Relaxed structures from a DFT study of interstitial H near the interface of SiO2 on Si(001) (model 2)

They can include metastable forms and reference structures, such as a clean host or a free molecule. Learned potentials proposed many of the starting structures, and made any amorphous part.

A periodic cell (H7O84Si167, charge -1), relaxed in HSE06:
258
Lattice="12.1738 0 0 0 12.1738 0 0.0833 -0.0539 29.9199" pbc="T T T"
H 12.097 8.127 0.077
Si 9.029 6.95 0.317
O 7.82 8.005 0.625
Si 7.021 10.715 0.587
Si 4.115 5.257 0.71
Si 0.887 0.421 0.826
Si 9.947 3.067 0.763
H 3.608 1.275 1.041
O 3.889 6.811 1.1
Si 11.131 7.77 1.13
Si 4.993 1.787 1.242
Si 12.069 4.125 1.186
O 2.01 11.458 1.193
Si 10.836 11.698 1.241
O 8.539 5.753 1.267
O 2.966 9.115 1.915
Si 7.292 8.825 1.97
Si 6.149 0.05 2.249
Si 1.059 2.38 2.261
Si 9.836 1.295 2.358
Si 4.765 3.773 2.41
Si 8.782 4.57 2.391
Si 3.52 7.665 2.441
Si 10.963 9.703 2.449
Si 11.993 6.069 2.493
Si 2.486 10.58 2.48
Si 5.566 8.004 3.54
Si 7.939 0.704 3.628
Si 2.919 3.025 3.644
Si 6.746 4.306 3.614
Si 9.025 9.201 3.631
Si 4.335 11.511 3.628
Si 1.755 6.684 3.702
Si 11.561 1.851 3.812
Si 0.597 10.245 3.833
Si 10.264 5.503 3.929
Si 6.097 6.143 4.944
Si 3.647 1.192 4.962
Si 7.284 2.486 5.019
Si 2.374 4.849 5.045
Si 4.924 9.733 5.03
Si 8.483 11.025 5.004
Si 9.641 7.407 5.095
Si 12.173 12.155 5.088
Si 10.965 3.664 5.18
Si 1.193 8.448 5.166
Si 4.257 5.5 6.327
Si 1.855 0.589 6.39
Si 5.457 1.842 6.354
Si 9.098 3.046 6.437
Si 7.843 6.734 6.422
Si 3.078 9.11 6.4
Si 6.698 10.387 6.4
Si 10.32 11.561 6.399
Si 0.611 4.276 6.494
Si 11.494 7.927 6.467
Si 6.073 0.028 7.739
Si 4.863 3.675 7.72
Si 9.725 1.208 7.765
Si 1.245 2.411 7.775
Si 8.489 4.892 7.766
Si 12.132 6.103 7.818
Si 3.65 7.292 7.753
Si 7.265 8.56 7.774
Si 10.932 9.767 7.797
Si 2.455 10.946 7.755
Si 7.904 0.599 9.107
Si 11.575 1.792 9.115
Si 3.058 3.048 9.121
Si 6.675 4.265 9.12
Si 1.813 6.732 9.129
Si 5.446 7.938 9.128
Si 9.097 9.143 9.126
Si 0.613 10.362 9.121
Si 4.267 11.586 9.11
Si 10.308 5.477 9.153
Si 12.189 -0.017 10.515
Si 3.66 1.216 10.492
Si 7.278 2.405 10.459
Si 10.935 3.613 10.457
Si 2.432 4.888 10.454
Si 6.088 6.117 10.466
Si 9.717 7.335 10.484
Si 1.211 8.555 10.506
Si 4.849 9.775 10.483
Si 8.514 10.966 10.489
Si 9.11 2.97 11.802
Si 0.591 4.263 11.78
Si 4.268 5.495 11.806
Si 7.902 6.742 11.841
Si 11.533 7.955 11.85
Si 6.68 10.385 11.831
Si 1.854 0.582 11.875
Si 5.479 1.802 11.862
Si 3.032 9.2 11.862
Si 10.355 11.519 11.864
Si 1.241 2.458 13.132
Si 8.495 4.832 13.076
Si 12.115 6.083 13.119
Si 3.683 7.347 13.127
Si 9.705 1.148 13.203
Si 4.899 3.671 13.163
Si 7.342 8.617 13.2
Si 10.975 9.739 13.316
Si 2.424 10.958 13.342
Si 6.027 12.139 13.258
Si 11.592 1.806 14.441
Si 10.266 5.428 14.449
Si 1.798 6.747 14.36
Si 3.076 3.052 14.482
Si 6.741 4.269 14.514
Si 5.515 7.97 14.492
Si 7.869 0.523 14.587
Si 9.126 9.178 14.683
Si 4.261 11.511 14.742
Si 0.597 10.36 14.758
Si 2.537 4.992 15.674
Si 7.396 2.443 15.843
Si 10.965 3.605 15.771
Si 6.358 6.213 15.785
Si 9.398 7.122 15.837
Si 3.656 1.299 15.942
Si 12.15 0.159 16.006
Si 1.163 8.356 15.951
Si 4.861 9.575 16.1
Si 8.485 10.99 16.143
O 7.868 6.665 16.408
Si 0.604 4.5 16.937
Si 4.23 6.042 16.993
Si 11.484 7.302 17.088
Si 10.103 0.273 17.235
Si 5.554 1.992 17.178
Si 9.347 2.602 17.176
Si 1.787 0.946 17.332
Si 3.217 8.222 17.265
Si 6.747 9.967 17.53
O 12.107 5.868 17.57
O 5.317 3.347 18.044
O 5.979 0.851 18.244
H 2.16 12 18.232
Si 1.465 3.035 18.506
O 11.337 8.113 18.479
O 9.125 3.365 18.638
Si 4.283 4.421 18.669
O 3.018 8.499 18.877
O 2.903 3.636 19.005
Si 6.015 11.613 19.009
O 9.92 10.163 19.198
Si 7.303 8.404 19.336
O 8.851 7.849 19.397
Si 10.496 11.659 19.396
O 6.28 7.138 19.501
Si 10.262 8.637 19.535
O 4.539 11.352 19.632
O 0.519 2.97 19.819
O 12.066 11.694 19.847
O 4.903 4.946 20.066
Si 8.919 3.21 20.241
O 7.071 11.714 20.236
O 7.904 1.989 20.515
Si 2.955 8.301 20.483
H 7.103 9.229 20.549
O 9.651 0.081 20.642
Si 5.411 6.362 20.646
O 2.336 0.007 20.801
O 10.34 2.878 20.924
O 1.464 7.853 20.912
Si 8.124 0.472 21.018
O 8.28 4.498 20.99
O 4.1 7.26 20.987
O 11.001 8.601 20.957
Si 3.657 11.248 20.976
Si 11.915 2.754 21.207
O 3.231 9.714 21.195
Si 0.759 12.095 21.168
Si 12.228 7.861 21.708
O 0.188 1.306 21.759
O 11.745 6.33 21.825
O 6.34 5.987 21.926
O 4.548 11.681 22.238
O 0.108 3.821 22.342
Si 7.37 4.783 22.317
O 0.639 10.965 22.284
H 7.937 0.326 22.462
O 6.603 3.416 22.745
Si 12.022 5.264 22.993
O 0.172 8.597 23.15
O 8.272 5.208 23.598
Si 0.079 10.165 23.552
O 5.019 1.536 23.734
O 1.174 5.752 23.744
Si 4.631 -0.024 23.777
O 10.731 10.654 23.794
Si 6.149 2.619 24.084
O 10.826 5.31 24.058
O 3.186 11.902 24.455
O 5.748 11.348 24.604
O 9.579 3.173 24.747
Si 9.438 4.786 24.654
O 7.384 1.833 24.786
O 1.013 10.459 24.841
O 8.231 10.604 24.8
O 3.289 5.211 24.99
O 5.675 6.307 25.033
O 6.362 8.834 24.981
Si 9.757 11.048 25.026
O 9.717 0.501 25.131
O 5.515 3.704 25.081
Si 1.708 5.385 25.21
Si 8.887 1.87 25.404
Si 6.749 10.353 25.37
Si 4.777 5.054 25.525
Si 2.411 10.955 25.504
O 1.037 3.968 25.648
Si 6.093 7.576 25.941
O 3.339 9.693 25.903
O 9.206 5.451 26.115
O 1.352 6.613 26.204
O 10.338 10.152 26.235
O 2.958 2.451 26.581
O 0.487 1.554 26.838
Si 1.423 2.899 26.813
O 7.424 7.251 26.797
O 2.132 11.726 26.886
O 8.838 2.095 26.99
O 4.886 7.895 26.963
O 6.658 10.51 26.989
O 4.713 5.079 27.136
H 3.64 2.538 27.25
Si 8.291 5.999 27.343
Si 3.764 8.992 27.311
O 12.077 8.494 27.475
Si 1.139 7.418 27.596
Si 11.156 9.841 27.585
Si 0.901 0.217 27.691
O 7.287 4.798 27.755
O 11.994 11.203 27.86
O 2.465 8.286 27.951
O 5.516 2.877 28.139
O 1.208 3.684 28.187
Si 5.772 4.476 28.184
O 5.594 0.284 28.331
O 4.437 10.06 28.334
O 9.095 12.023 28.323
Si 5.866 10.85 28.394
Si 9.005 1.464 28.458
O 9.125 6.483 28.643
O 0.948 6.273 28.73
O 10.063 9.669 28.787
Si 6.022 1.656 29.093
O 1.294 0.709 29.177
O 7.628 1.77 29.275
O 10.266 1.993 29.291
Si 1.308 4.79 29.345
O 5.473 5.127 29.619
Si 9.368 10.97 29.56
O 2.864 4.736 29.844
H 9.15 3.914 29.879

A periodic cell (H13O168Si334, charge +1), relaxed in HSE06:
515
Lattice="12.1738 12.1738 0 -12.1738 12.1738 0 0.0833 -0.0539 29.9199" pbc="T T T"
H -0.069 8.154 0.068
H -0.06 20.332 0.07
Si -3.124 6.93 0.223
Si -3.096 19.065 0.245
Si -5.146 10.726 0.548
Si 7.037 10.692 0.542
Si 4.101 5.262 0.673
O -4.329 7.92 0.689
Si 4.109 17.41 0.676
Si -11.24 12.572 0.831
Si 0.945 12.558 0.825
O -4.357 19.915 0.818
O -3.583 5.56 0.947
O -3.381 17.606 0.939
Si -1.909 15.006 1.007
Si -2.121 2.999 1.106
O 3.904 6.806 1.092
Si -1.022 7.723 1.103
H -8.638 13.405 1.147
O 3.87 18.952 1.088
Si -1.026 19.942 1.106
Si 0.013 4.088 1.228
O -10.127 11.422 1.165
O 2.062 11.421 1.166
H 3.535 13.379 1.17
Si -7.249 13.928 1.244
Si 4.925 13.9 1.242
Si -1.237 11.577 1.255
Si 10.91 11.638 1.278
Si 0.061 16.308 1.263
O 2.984 9.095 1.908
O 2.986 21.266 1.9
Si -4.86 8.832 1.959
Si 7.308 8.8 1.984
H -3.214 15.51 1.957
Si -3.441 4.581 2.249
Si -6.025 12.21 2.219
Si 6.164 12.186 2.223
Si 1.123 2.328 2.303
Si 1.141 14.493 2.306
Si 3.539 7.65 2.439
Si -7.467 15.934 2.37
Si 4.749 15.912 2.37
Si -3.538 16.977 2.433
Si 3.546 19.822 2.428
Si -0.126 6.051 2.48
Si -1.172 9.612 2.487
Si -9.658 10.556 2.466
Si 2.521 10.557 2.476
Si -2.219 13.231 2.499
Si 9.921 13.317 2.499
Si -0.129 18.277 2.498
Si -1.185 21.832 2.491
Si -6.585 7.999 3.522
Si 5.569 8.023 3.548
Si 6.738 16.438 3.547
Si -3.145 9.188 3.632
Si 9.027 9.197 3.643
Si -7.819 11.49 3.624
Si 4.359 11.493 3.628
Si -4.252 12.84 3.633
Si 7.931 12.826 3.647
Si -5.541 16.497 3.612
Si 2.941 2.999 3.691
Si 1.788 6.671 3.714
Si 2.967 15.179 3.686
Si 1.803 18.855 3.728
Si -1.907 5.455 3.835
Si 0.638 10.214 3.84
Si 0.639 22.395 3.842
Si -0.529 1.812 3.885
Si -0.521 13.984 3.882
Si -1.855 17.671 3.906
Si -6.044 6.12 4.902
Si 6.085 6.173 4.965
Si -7.234 9.712 5.026
Si 4.929 9.729 5.05
Si -3.679 11 5.023
Si 8.49 10.999 5.039
Si -8.496 13.335 4.977
Si 3.678 13.336 4.98
Si 7.306 14.644 4.997
Si -4.861 14.666 4.991
Si 2.381 4.835 5.061
Si -2.54 7.349 5.054
Si 0.048 12.098 5.137
Si 2.392 17.006 5.058
Si -2.545 19.56 5.093
Si 0.048 24.281 5.137
Si -1.207 3.653 5.168
Si 1.221 8.423 5.181
Si -1.203 15.815 5.184
Si 1.22 20.608 5.186
Si 4.258 5.484 6.345
Si -6.689 14.007 6.349
Si 4.293 17.65 6.312
Si -4.322 6.701 6.41
Si -0.678 7.885 6.439
Si -9.067 9.094 6.413
Si 3.095 9.095 6.421
Si -5.469 10.364 6.408
Si 6.703 10.365 6.423
Si -1.84 11.54 6.41
Si 10.338 11.541 6.414
Si -10.279 12.736 6.422
Si 1.894 12.736 6.42
Si 5.486 14.003 6.356
Si -3.07 15.211 6.442
Si 9.108 15.203 6.431
Si -4.327 18.884 6.438
Si 0.61 4.269 6.495
Si 0.623 16.442 6.498
Si -0.668 20.071 6.46
Si -6.077 12.19 7.738
Si 6.093 12.191 7.748
Si -7.294 15.832 7.724
Si 4.881 15.831 7.719
Si 3.68 19.442 7.747
Si 1.25 2.397 7.773
Si -3.676 4.87 7.766
Si -0.037 6.089 7.823
Si 3.664 7.279 7.77
Si -4.895 8.531 7.768
Si 7.274 8.54 7.79
Si -1.239 9.726 7.784
Si -9.691 10.921 7.778
Si 2.476 10.922 7.782
Si -2.437 13.365 7.766
Si 9.738 13.368 7.767
Si 1.252 14.567 7.776
Si -3.676 17.049 7.78
Si -0.032 18.261 7.827
Si -1.236 21.911 7.798
Si -0.589 1.777 9.118
Si 3.066 3.034 9.119
Si 1.82 6.717 9.134
Si -6.71 7.917 9.131
Si 5.458 7.918 9.144
Si -3.068 9.118 9.125
Si 9.108 9.123 9.136
Si 0.616 10.334 9.117
Si -7.881 11.575 9.119
Si 4.288 11.574 9.123
Si -4.255 12.757 9.112
Si 7.921 12.759 9.114
Si -0.59 13.952 9.118
Si 3.069 15.211 9.117
Si -5.491 16.421 9.132
Si 6.686 16.422 9.125
Si 1.835 18.888 9.123
Si 0.625 22.51 9.121
Si -1.859 5.459 9.155
Si -1.854 17.635 9.162
Si -1.23 3.597 10.459
Si 2.441 4.873 10.455
Si -6.074 6.099 10.471
Si 6.098 6.099 10.479
Si -2.45 7.316 10.488
Si 1.219 8.539 10.511
Si -7.303 9.758 10.484
Si 4.866 9.761 10.493
Si -3.648 10.944 10.487
Si 8.525 10.95 10.494
Si 0.017 12.134 10.509
Si -8.506 13.376 10.492
Si 3.667 13.378 10.493
Si -4.886 14.561 10.465
Si 7.288 14.564 10.463
Si -1.229 15.77 10.462
Si 2.443 17.047 10.454
Si -2.447 19.492 10.493
Si 1.227 20.709 10.505
Si 0.021 24.309 10.511
Si 0.6 4.248 11.781
Si 4.272 5.481 11.813
Si -4.264 6.729 11.847
Si -5.479 10.369 11.834
Si 6.694 10.371 11.838
Si -3.056 15.13 11.807
Si 9.119 15.131 11.806
Si 0.602 16.423 11.781
Si 4.275 17.656 11.81
Si -0.634 7.939 11.851
Si -9.128 9.189 11.859
Si 3.041 9.19 11.864
Si -1.812 11.501 11.866
Si 10.365 11.502 11.867
Si -10.314 12.739 11.871
Si 1.857 12.739 11.869
Si -6.689 13.962 11.863
Si 5.486 13.964 11.863
Si -4.264 18.903 11.85
Si -0.627 20.113 11.85
Si 1.248 2.441 13.128
Si -3.672 4.82 13.078
Si -0.052 6.068 13.118
Si 3.688 7.337 13.13
Si 1.247 14.615 13.128
Si -3.672 16.993 13.08
Si -0.051 18.242 13.119
Si 3.69 19.51 13.128
Si -4.823 8.602 13.207
Si 7.351 8.603 13.209
Si -2.464 13.306 13.201
Si 9.711 13.307 13.201
Si -7.269 15.83 13.165
Si 4.906 15.831 13.164
Si -1.194 9.722 13.317
Si -9.743 10.944 13.341
Si 2.429 10.946 13.342
Si -6.141 12.123 13.257
Si 6.032 12.126 13.259
Si -1.191 21.896 13.316
Si -0.575 1.792 14.435
Si -1.902 5.418 14.448
Si 1.801 6.739 14.361
Si -0.577 13.966 14.434
Si -1.901 17.591 14.449
Si 1.802 18.913 14.36
Si 3.082 3.037 14.481
Si -6.655 7.96 14.495
Si 5.518 7.961 14.495
Si 3.083 15.211 14.48
Si -5.429 16.434 14.515
Si 6.746 16.434 14.514
Si -4.303 12.686 14.586
Si 7.873 12.687 14.586
Si -3.041 9.166 14.689
Si 9.135 9.166 14.689
Si -7.907 11.497 14.741
Si 4.265 11.499 14.741
Si 0.6 10.346 14.757
Si 0.603 22.519 14.757
Si 2.546 4.983 15.665
Si 2.546 17.156 15.665
Si -1.202 3.593 15.762
Si -5.815 6.202 15.789
Si -2.772 7.109 15.842
Si -4.774 14.609 15.837
Si 7.401 14.609 15.837
Si -1.203 15.767 15.762
Si -5.816 18.376 15.789
Si -2.772 19.283 15.843
Si -8.51 13.458 15.942
Si 3.663 13.46 15.944
Si -0.021 0.146 16
Si 1.16 8.345 15.955
Si -0.022 12.321 16
Si 1.16 20.518 15.956
Si -7.313 9.565 16.102
Si 4.861 9.566 16.101
Si -3.688 10.981 16.143
Si 8.488 10.982 16.142
O -4.303 6.653 16.405
O -4.303 18.827 16.404
Si 0.613 4.484 16.922
Si 0.614 16.657 16.922
Si 4.229 6.033 16.994
Si 4.23 18.206 16.994
Si -0.69 7.283 17.1
Si -0.69 19.456 17.101
Si -2.07 12.444 17.224
Si 10.106 12.444 17.225
Si -6.614 14.16 17.177
Si 5.562 14.16 17.177
Si -2.825 14.768 17.167
Si 9.351 14.768 17.168
Si 3.212 8.214 17.266
Si -10.381 13.098 17.326
Si 1.791 13.099 17.327
Si 3.212 20.386 17.267
Si -5.429 9.962 17.531
Si 6.746 9.964 17.529
O -0.057 5.849 17.56
O -0.058 18.022 17.56
O -6.857 15.515 18.04
O 5.32 15.516 18.039
H -10.013 11.974 18.221
H 2.16 11.974 18.22
O -6.172 13.023 18.238
O 6.003 13.023 18.238
Si 1.466 3.014 18.49
O -0.845 8.068 18.502
Si 1.466 15.189 18.492
O -0.844 20.241 18.504
O -3.048 3.355 18.628
O -3.051 15.529 18.627
Si 4.276 4.408 18.667
Si 4.278 16.582 18.666
O 2.999 8.497 18.874
O 2.999 20.666 18.875
O 2.899 3.616 18.999
Si -6.157 11.612 19.007
Si 6.018 11.612 19.007
O 2.902 15.789 18.997
O -2.24 10.161 19.15
O 9.935 10.159 19.15
Si -4.889 8.403 19.343
Si 7.286 8.404 19.339
O -3.338 7.859 19.412
Si -1.675 11.656 19.383
Si 10.5 11.654 19.384
O -3.338 20.032 19.411
O -5.913 7.136 19.494
O 6.26 7.137 19.487
Si -1.923 8.639 19.533
Si -1.922 20.811 19.534
O -7.639 11.367 19.62
O 4.535 11.368 19.619
O 0.496 2.951 19.784
O -0.109 11.7 19.841
O 0.501 15.134 19.791
O -0.108 23.87 19.844
O 4.886 4.943 20.064
O 4.886 17.115 20.064
O -5.109 11.704 20.241
O 7.065 11.703 20.242
Si -3.263 15.378 20.229
Si 8.911 15.377 20.229
Si 2.942 8.312 20.482
O -4.271 14.155 20.51
O 7.904 14.152 20.507
Si 2.942 20.483 20.484
Si 5.389 6.365 20.633
H -5.106 9.225 20.553
H 7.067 9.224 20.551
O -2.527 12.238 20.631
O 9.648 12.235 20.633
Si 5.389 18.535 20.637
O -9.842 12.19 20.795
O 2.332 12.193 20.791
O -1.845 2.884 20.925
O 1.449 7.888 20.93
O -1.844 15.058 20.923
O 1.448 20.061 20.933
O -3.916 4.491 20.968
O 4.08 7.261 20.982
O -1.189 8.645 20.96
Si -8.52 11.257 20.963
Si 3.653 11.26 20.962
Si -4.049 12.637 21.012
Si 8.125 12.636 21.013
O -3.913 16.668 20.969
O 4.078 19.431 20.985
O -1.19 20.817 20.961
Si -0.265 2.76 21.183
O -8.936 9.722 21.186
O 3.236 9.726 21.186
Si -11.418 12.108 21.163
Si 0.756 12.11 21.16
Si -0.265 14.936 21.187
Si 0.032 7.897 21.71
Si 0.032 20.073 21.715
O 0.185 1.32 21.753
O -0.456 6.366 21.812
O 0.185 13.495 21.753
O -0.454 18.541 21.82
O -5.854 5.984 21.917
O -5.85 18.167 21.912
O -7.631 11.691 22.23
O 4.541 11.697 22.229
O 0.121 3.849 22.292
O 0.639 10.987 22.286
O 0.111 16.022 22.303
Si -4.823 16.963 22.29
Si 7.35 16.954 22.292
O 0.636 23.161 22.29
H -4.228 12.499 22.459
H 7.947 12.499 22.46
O -5.587 15.598 22.737
O 6.592 15.586 22.741
Si -0.166 5.279 22.954
Si -0.168 17.455 22.962
O 0.13 8.629 23.161
O 0.129 20.805 23.165
Si 0.054 10.201 23.547
O -3.92 5.209 23.573
O -3.92 17.391 23.573
Si 0.054 22.377 23.554
O 1.149 5.772 23.728
O -7.189 13.733 23.724
O 4.986 13.729 23.737
O 1.148 17.942 23.737
O -1.459 10.727 23.792
O 10.717 10.729 23.804
Si -7.567 12.172 23.762
Si 4.607 12.168 23.764
O -1.36 5.292 24.024
O -1.36 17.477 24.035
Si -6.062 14.816 24.072
Si 6.118 14.81 24.08
O -9.013 11.922 24.439
O 3.161 11.915 24.44
Si -2.751 4.786 24.617
O -6.452 11.387 24.614
O 5.721 11.375 24.609
Si -2.754 16.969 24.618
O -2.622 15.358 24.749
O -2.622 3.176 24.755
O -3.963 10.625 24.78
O 8.212 10.62 24.784
O -4.839 14.039 24.814
O 7.335 14.037 24.831
O 0.975 10.489 24.852
O 0.98 22.664 24.857
O 3.232 5.223 25.028
O 5.615 6.336 24.968
O -5.848 8.869 24.966
O 6.331 8.86 24.965
Si -2.445 11.089 25.017
Si 9.728 11.088 25.03
O 3.232 17.385 25.033
O 5.603 18.52 24.964
O -6.704 15.902 25.066
O 5.472 15.906 25.064
Si 1.648 5.398 25.199
O -2.514 12.707 25.204
O 9.658 12.704 25.221
Si 1.651 17.57 25.207
Si -5.445 10.383 25.348
Si 6.729 10.376 25.348
Si -3.339 14.083 25.423
Si 8.835 14.083 25.446
Si 4.74 5.084 25.497
Si -9.785 10.982 25.491
Si 2.385 10.974 25.488
Si 4.743 17.26 25.496
O 0.976 3.976 25.632
O 0.978 16.151 25.648
Si -6.134 7.592 25.892
Si 6.04 7.587 25.893
O -8.864 9.715 25.893
O 3.3 9.705 25.895
O -2.988 5.464 26.072
O -2.993 17.638 26.08
O 1.271 6.616 26.201
O -1.861 10.197 26.23
O 10.307 10.188 26.24
O 1.279 18.79 26.21
O -9.268 14.615 26.561
O 2.889 14.605 26.628
O -4.813 7.233 26.747
O 0.445 1.559 26.848
Si 1.378 2.906 26.783
O 7.357 7.235 26.761
Si 1.361 15.08 26.804
O -7.33 7.902 26.93
O 4.836 7.892 26.924
O 2.126 11.749 26.879
O -10.04 11.754 26.884
O 0.432 13.73 26.854
O -5.507 10.543 26.979
O 6.66 10.531 26.978
O -3.407 14.367 27.015
O 8.771 14.371 27.033
O 4.734 5.134 27.114
O 4.738 17.307 27.113
H -8.556 14.79 27.181
H 3.613 14.853 27.208
Si -3.906 6.013 27.283
Si -8.444 8.999 27.288
Si 3.72 8.985 27.288
Si -3.914 18.186 27.29
O -0.159 8.504 27.498
O -0.155 20.679 27.506
Si 1.082 7.426 27.587
Si -1.049 9.871 27.573
Si 1.093 19.613 27.589
Si -1.046 22.05 27.581
Si -11.276 12.402 27.685
Si 0.894 12.395 27.681
O -4.874 16.967 27.777
O 7.303 16.969 27.769
O 2.417 8.285 27.934
O -0.177 11.204 27.879
O 2.424 20.475 27.934
O -0.171 23.382 27.871
O -6.744 15.076 28.105
O 5.422 15.074 28.104
O 1.167 3.688 28.165
O 1.102 15.865 28.183
Si -6.41 16.667 28.158
Si 5.771 16.664 28.156
O -7.748 10.047 28.323
O 4.419 10.028 28.326
O 5.498 12.441 28.294
O -6.648 12.458 28.301
Si 5.83 10.843 28.359
Si -6.334 10.856 28.36
O -3.04 6.575 28.538
O -2.896 12.304 28.523
O 9.279 12.311 28.53
Si -3.307 13.861 28.519
Si 8.869 13.877 28.549
O -3.055 18.733 28.561
O 0.896 6.276 28.731
O 0.92 18.465 28.742
O -2.176 9.77 28.759
O -2.161 21.949 28.776
Si -6.299 13.842 29.065
Si 5.857 13.826 29.054
O -10.901 12.899 29.183
O 1.271 12.898 29.18
Si 1.296 4.795 29.308
O -4.7 14.006 29.31
O 7.447 13.972 29.303
Si 1.309 16.98 29.303
O -2.314 2.634 29.421
O -2.266 14.786 29.376
Si -2.786 11.061 29.595
Si 9.397 11.075 29.603
O -6.696 17.289 29.613
O 5.477 17.289 29.608
O 2.857 4.761 29.787
O 2.866 16.897 29.778
